Relaxed structures from a DFT study of B on Ge's site in Ge4Se3S (P-1)

They can include metastable forms and reference structures, such as a clean host or a free molecule. Learned potentials proposed many of the starting structures, and made any amorphous part.

A periodic cell (1 B, 31 Ge, 8 S and 24 Se atoms, net moment 1 μB), relaxed in HSE06:
64
Lattice="-11.7588 0.0165 -0.0215 3.5389 -2.9523 -10.8487 -3.7098 -11.5476 0.0072" pbc="T T T"
Ge -7.044 -7.708 -9.74
Ge -5.84 -13.408 -9.573
Ge -1.084 -7.639 -9.641
Ge -9.307 -10.748 -9.495
Ge -4.458 -4.805 -9.498
Ge 1.4 -4.754 -9.469
Ge -3.453 -10.574 -9.437
Se -8.325 -13.822 -9.281
Se -0.114 -11.29 -9.266
Se -5.976 -10.885 -9.26
Se -9.507 -8.18 -9.312
Se -3.576 -8.023 -9.284
Se -7.012 -5.138 -9.266
Se -1.114 -5.097 -9.281
Se -2.352 -13.778 -9.103
B -12.139 -13.284 -9.009
Se -6.558 -7.974 -7.17
S -9.937 -5.233 -7.169
Se -7.65 -2.259 -7.225
S -8.867 -10.974 -7.124
Se -0.64 -8.059 -7.135
S -4.062 -5.155 -7.134
Se -1.848 -2.213 -7.056
S -3.054 -10.811 -7.024
Ge -8.796 -13.372 -6.795
Ge -0.668 -10.574 -6.754
Ge -6.494 -10.502 -6.783
Ge -9.878 -7.642 -6.82
Ge -4.039 -7.57 -6.794
Ge -7.598 -4.793 -6.798
Ge -1.687 -4.751 -6.768
Ge -3.211 -13.131 -6.196
Ge -4.286 -9.804 -4.262
Ge -10.217 -9.717 -4.151
Ge -1.999 -6.988 -4.178
Ge -7.874 -6.949 -4.163
Ge -3.099 -1.211 -4.221
Ge -5.395 -3.994 -4.106
Ge 0.375 -3.931 -3.974
Ge -9.134 -1.086 -3.966
Se -10.279 -12.269 -3.873
Se -4.3 -12.315 -3.928
S -1.884 -9.4 -3.856
Se -11.254 -6.486 -3.919
S -7.817 -9.353 -3.835
Se -5.362 -6.55 -3.817
S -3.019 -3.61 -3.8
S -8.989 -3.489 -3.782
Se -4.792 -9.535 -1.739
Se -10.681 -9.31 -1.678
Se -2.436 -6.52 -1.683
Se -8.353 -6.412 -1.694
Se -3.527 -0.715 -1.731
Se -11.815 -3.561 -1.582
Se -5.969 -3.582 -1.65
Ge -7.327 -9.76 -1.478
Ge -13.186 -9.605 -1.494
Se -9.411 -0.56 -1.466
Ge -10.854 -6.758 -1.433
Ge -2.494 -3.954 -1.416
Ge -8.5 -3.891 -1.448
Ge -6.042 -1.049 -1.401
Ge -4.88 -6.991 -1.336
Ge -11.666 -0.205 -0.032

A periodic cell (1 B, 31 Ge, 8 S and 24 Se atoms, charge -1), relaxed in HSE06:
64
Lattice="-11.7588 0.0165 -0.0215 3.5389 -2.9523 -10.8487 -3.7098 -11.5476 0.0072" pbc="T T T"
Ge 3.455 -3.075 -10.842
Ge -7.058 -7.667 -9.743
Ge -5.811 -13.435 -9.559
Ge -1.1 -7.626 -9.622
Ge -9.327 -10.725 -9.507
Ge -4.498 -4.809 -9.515
Ge 1.392 -4.808 -9.492
Ge -3.43 -10.598 -9.411
Se -8.306 -13.828 -9.303
Se -5.952 -10.912 -9.258
Se -9.515 -8.157 -9.32
Se -3.582 -8.046 -9.27
Se -7.063 -5.116 -9.28
Se -1.176 -5.099 -9.267
Se -0.105 -11.251 -9.24
Se -2.305 -13.811 -9.126
B -12.019 -13.302 -9.104
Se -6.568 -7.988 -7.173
Se -7.632 -2.236 -7.225
S -8.858 -10.983 -7.137
Se -0.633 -8.048 -7.13
S -9.932 -5.22 -7.141
S -4.104 -5.158 -7.139
S -3.031 -10.824 -7.014
Se -1.828 -2.221 -7.048
Ge -0.635 -10.573 -6.753
Ge -6.493 -10.516 -6.791
Ge -9.868 -7.617 -6.818
Ge -4.06 -7.567 -6.789
Ge -7.591 -4.761 -6.807
Ge -1.72 -4.763 -6.778
Ge -5.096 -1.843 -6.821
Ge -3.178 -13.146 -6.182
Ge -4.272 -9.814 -4.254
Ge -10.189 -9.73 -4.162
Ge -2.001 -7.004 -4.181
Ge -7.869 -6.95 -4.179
Ge -3.093 -1.205 -4.228
Ge -5.407 -3.987 -4.122
Ge -11.371 -3.935 -4.007
Ge -9.096 -1.071 -3.966
Se -10.231 -12.283 -3.901
Se -4.29 -12.32 -3.925
Se -11.254 -6.51 -3.926
S -1.882 -9.403 -3.843
S -7.792 -9.349 -3.834
Se -5.363 -6.539 -3.829
S -3.033 -3.605 -3.814
S -8.982 -3.487 -3.785
Se -4.79 -9.498 -1.734
Se -10.644 -9.313 -1.697
Se -2.442 -6.525 -1.689
Se -8.352 -6.419 -1.705
Se -5.977 -3.571 -1.662
Se -3.529 -0.723 -1.73
Se -11.813 -3.584 -1.606
Ge -7.322 -9.77 -1.468
Ge -13.152 -9.667 -1.479
Ge -8.505 -3.894 -1.457
Se -9.389 -0.6 -1.511
Ge -10.846 -6.771 -1.437
Ge -2.493 -3.963 -1.431
Ge -6.056 -1.031 -1.414
Ge -4.885 -6.965 -1.338

A periodic cell (32 Ge, 8 S and 24 Se atoms), relaxed in DD-RSH-CAM:
64
Lattice="-11.7588 0.0165 -0.0215 3.5389 -2.9523 -10.8487 -3.7098 -11.5476 0.0072" pbc="T T T"
Ge -11.752 -13.421 -9.542
Ge -5.872 -13.429 -9.531
Ge -6.957 -7.651 -9.54
Ge -1.078 -7.659 -9.529
Ge -9.311 -10.568 -9.446
Ge -3.432 -10.576 -9.435
Ge -4.517 -4.798 -9.444
Ge 1.363 -4.806 -9.433
Se -8.37 -13.812 -9.211
Se -2.491 -13.82 -9.201
Se -5.957 -10.9 -9.21
Se -0.077 -10.909 -9.199
Se -9.455 -8.034 -9.22
Se -3.575 -8.042 -9.209
Se -7.041 -5.123 -9.219
Se -1.162 -5.131 -9.208
S -8.864 -10.912 -7.072
S -2.984 -10.92 -7.062
S -9.949 -5.134 -7.081
S -4.069 -5.142 -7.071
Se -6.538 -7.983 -7.03
Se -0.658 -7.992 -7.019
Se -7.622 -2.205 -7.039
Se -1.743 -2.214 -7.028
Ge -8.813 -13.32 -6.716
Ge -2.934 -13.328 -6.705
Ge -12.364 -10.518 -6.73
Ge -6.485 -10.526 -6.72
Ge -4.018 -7.55 -6.714
Ge -9.898 -7.542 -6.725
Ge -1.691 -4.756 -6.718
Ge -7.57 -4.748 -6.728
Ge -8.996 -1.155 -4.158
Ge -10.24 -9.727 -4.145
Ge -4.36 -9.735 -4.135
Ge -7.911 -6.933 -4.149
Ge -2.032 -6.941 -4.138
Ge -5.445 -3.957 -4.144
Ge 0.435 -3.966 -4.133
Ge -3.117 -1.163 -4.147
Se -10.187 -12.27 -3.835
Se -4.307 -12.278 -3.824
S -1.981 -9.35 -3.782
S -7.861 -9.342 -3.792
Se -11.271 -6.492 -3.844
Se -5.392 -6.5 -3.833
S -8.945 -3.564 -3.801
S -3.066 -3.572 -3.791
Se -10.767 -9.352 -1.655
Se -8.355 -6.442 -1.653
Se -11.852 -3.575 -1.664
Se -5.973 -3.583 -1.653
Se -9.44 -0.663 -1.662
Se -3.56 -0.672 -1.652
Se -4.888 -9.361 -1.644
Se -2.475 -6.449 -1.643
Ge -13.292 -9.677 -1.43
Ge -7.413 -9.685 -1.419
Ge -8.498 -3.907 -1.428
Ge -2.618 -3.915 -1.417
Ge -10.852 -6.824 -1.334
Ge -4.973 -6.833 -1.323
Ge -6.058 -1.055 -1.332
Ge -0.178 -1.063 -1.321

A periodic cell (1 B, 31 Ge, 8 S and 24 Se atoms, charge +1), relaxed in DD-RSH-CAM:
64
Lattice="-11.7588 0.0165 -0.0215 3.5389 -2.9523 -10.8487 -3.7098 -11.5476 0.0072" pbc="T T T"
Ge -5.898 -13.374 -9.611
Ge -6.964 -7.686 -9.599
Ge -1.083 -7.602 -9.608
Ge -3.467 -10.53 -9.455
Ge -4.499 -4.802 -9.487
Ge -9.281 -10.713 -9.406
Ge 1.519 -4.824 -9.401
Se -8.379 -13.8 -9.286
Se -6.005 -10.847 -9.256
Se -9.471 -8.149 -9.265
Se -3.587 -7.991 -9.259
Se -7.038 -5.137 -9.299
Se -2.203 -13.784 -9.168
Se -1.057 -5.07 -9.247
Se -0.121 -11.205 -9.111
B -12.27 -13.043 -8.557
S -8.835 -10.938 -7.051
Se -6.542 -7.957 -7.072
Se -0.662 -7.969 -7.083
S -9.895 -5.238 -7.083
S -4.048 -5.122 -7.119
Se -1.817 -2.182 -7.081
S -3.081 -10.812 -7.019
Se -7.598 -2.255 -7.046
Ge -8.712 -13.326 -6.771
Ge -9.879 -7.649 -6.769
Ge -4.012 -7.525 -6.752
Ge -7.531 -4.879 -6.811
Ge -1.673 -4.725 -6.765
Ge -6.449 -10.502 -6.746
Ge -0.723 -10.446 -6.576
Ge -3.136 -13.146 -6.348
Ge -10.232 -9.739 -4.154
Ge -4.367 -9.678 -4.195
Ge -7.907 -6.944 -4.17
Ge -2.024 -6.916 -4.168
Ge -11.28 -3.969 -4.164
Ge -3.159 -1.183 -4.167
Ge -5.448 -3.961 -4.146
Ge -8.982 -1.161 -4.101
Se -4.319 -12.265 -3.929
S -1.969 -9.334 -3.852
Se -11.253 -6.502 -3.883
Se -5.384 -6.505 -3.869
Se -10.177 -12.286 -3.847
S -7.853 -9.351 -3.831
S -8.912 -3.565 -3.798
S -3.06 -3.579 -3.817
Se -10.765 -9.356 -1.672
Se -4.854 -9.395 -1.702
Se -8.339 -6.464 -1.67
Se -2.472 -6.468 -1.661
Se -11.838 -3.594 -1.694
Se -3.513 -0.684 -1.674
Se -5.943 -3.605 -1.64
Se -9.43 -0.663 -1.647
Ge -13.296 -9.657 -1.487
Ge -7.37 -9.695 -1.468
Ge -4.963 -6.873 -1.375
Ge -10.843 -6.824 -1.37
Ge -8.472 -3.932 -1.418
Ge -2.609 -3.93 -1.444
Ge -0.168 -1.094 -1.382
Ge -6.015 -1.074 -1.339

A periodic cell (1 B, 31 Ge, 8 S and 24 Se atoms, net moment 1 μB), relaxed in DD-RSH-CAM:
64
Lattice="-11.7588 0.0165 -0.0215 3.5389 -2.9523 -10.8487 -3.7098 -11.5476 0.0072" pbc="T T T"
Ge -7.047 -7.706 -9.752
Ge -1.086 -7.637 -9.653
Ge -5.841 -13.41 -9.583
Ge -9.308 -10.754 -9.495
Ge -4.457 -4.812 -9.495
Ge 1.403 -4.756 -9.473
Ge -3.45 -10.577 -9.438
Se -8.329 -13.826 -9.283
Se -0.115 -11.286 -9.26
Se -5.976 -10.885 -9.262
Se -9.513 -8.182 -9.311
Se -3.578 -8.023 -9.285
Se -7.015 -5.137 -9.262
Se -1.118 -5.093 -9.284
Se -2.356 -13.776 -9.098
B -12.132 -13.286 -9.011
Se -6.56 -7.974 -7.166
S -9.936 -5.232 -7.166
Se -7.654 -2.253 -7.213
S -8.868 -10.976 -7.117
Se -0.642 -8.054 -7.134
S -4.062 -5.155 -7.123
Se -1.846 -2.213 -7.056
S -3.051 -10.813 -7.019
Ge -8.794 -13.376 -6.783
Ge -6.495 -10.505 -6.775
Ge -9.877 -7.641 -6.809
Ge -4.038 -7.57 -6.784
Ge -7.596 -4.79 -6.785
Ge -1.686 -4.752 -6.76
Ge -0.665 -10.569 -6.738
Ge -3.201 -13.139 -6.193
Ge -4.287 -9.806 -4.275
Ge -10.217 -9.717 -4.163
Ge -7.874 -6.95 -4.175
Ge -2 -6.986 -4.194
Ge -3.098 -1.212 -4.227
Ge -5.397 -3.994 -4.114
Ge 0.378 -3.931 -3.984
Ge -9.131 -1.084 -3.978
Se -10.272 -12.272 -3.882
Se -4.297 -12.318 -3.923
S -1.885 -9.398 -3.865
Se -11.251 -6.487 -3.924
S -7.818 -9.355 -3.843
Se -5.36 -6.551 -3.817
S -3.019 -3.612 -3.804
S -8.988 -3.49 -3.79
Se -4.793 -9.535 -1.738
Se -10.681 -9.307 -1.679
Se -2.434 -6.52 -1.683
Se -8.351 -6.413 -1.695
Se -3.526 -0.715 -1.729
Se -11.806 -3.551 -1.581
Se -5.967 -3.581 -1.649
Ge -7.331 -9.756 -1.476
Ge -13.187 -9.614 -1.497
Se -9.412 -0.571 -1.47
Ge -10.854 -6.752 -1.427
Ge -2.49 -3.951 -1.415
Ge -8.502 -3.89 -1.448
Ge -6.047 -1.044 -1.395
Ge -4.88 -6.99 -1.321
Ge -11.686 -0.194 -0.027

A periodic cell (1 B, 31 Ge, 8 S and 24 Se atoms, charge -1), relaxed in DD-RSH-CAM:
64
Lattice="-11.7588 0.0165 -0.0215 3.5389 -2.9523 -10.8487 -3.7098 -11.5476 0.0072" pbc="T T T"
Ge 3.45 -3.077 -10.841
Ge -7.059 -7.668 -9.756
Ge -5.812 -13.437 -9.571
Ge -1.101 -7.625 -9.635
Ge -9.323 -10.731 -9.509
Ge -4.493 -4.816 -9.515
Ge 1.396 -4.811 -9.497
Ge -3.427 -10.601 -9.414
Se -8.308 -13.832 -9.304
Se -5.951 -10.912 -9.257
Se -9.518 -8.161 -9.319
Se -3.582 -8.049 -9.268
Se -7.062 -5.117 -9.277
Se -1.177 -5.096 -9.268
Se -0.106 -11.249 -9.239
Se -2.311 -13.809 -9.121
B -12.02 -13.3 -9.099
Se -6.573 -7.985 -7.169
Se -7.636 -2.234 -7.215
S -8.858 -10.982 -7.13
Se -0.637 -8.045 -7.129
S -9.933 -5.217 -7.137
S -4.105 -5.156 -7.13
S -3.029 -10.825 -7.009
Se -1.826 -2.218 -7.049
Ge -6.494 -10.516 -6.781
Ge -9.869 -7.614 -6.809
Ge -4.061 -7.565 -6.778
Ge -7.591 -4.762 -6.795
Ge -1.72 -4.762 -6.768
Ge -5.093 -1.841 -6.811
Ge -0.633 -10.572 -6.74
Ge -3.173 -13.149 -6.172
Ge -4.272 -9.816 -4.267
Ge -10.19 -9.732 -4.173
Ge -7.867 -6.952 -4.191
Ge -1.999 -7.003 -4.193
Ge -3.093 -1.207 -4.239
Ge -5.41 -3.987 -4.132
Ge -11.369 -3.934 -4.015
Ge -9.093 -1.076 -3.977
Se -10.228 -12.288 -3.905
Se -4.289 -12.324 -3.915
Se -11.247 -6.509 -3.93
S -7.793 -9.352 -3.843
S -1.881 -9.404 -3.849
Se -5.358 -6.54 -3.831
S -3.034 -3.607 -3.818
S -8.979 -3.493 -3.794
Se -4.792 -9.502 -1.735
Se -10.646 -9.312 -1.699
Se -2.444 -6.524 -1.69
Se -8.355 -6.415 -1.71
Se -5.974 -3.57 -1.66
Se -3.527 -0.723 -1.731
Se -11.805 -3.573 -1.606
Ge -7.329 -9.765 -1.467
Ge -13.156 -9.665 -1.478
Ge -8.507 -3.888 -1.456
Se -9.391 -0.603 -1.517
Ge -10.849 -6.766 -1.428
Ge -2.491 -3.96 -1.428
Ge -6.059 -1.029 -1.404
Ge -4.888 -6.966 -1.325
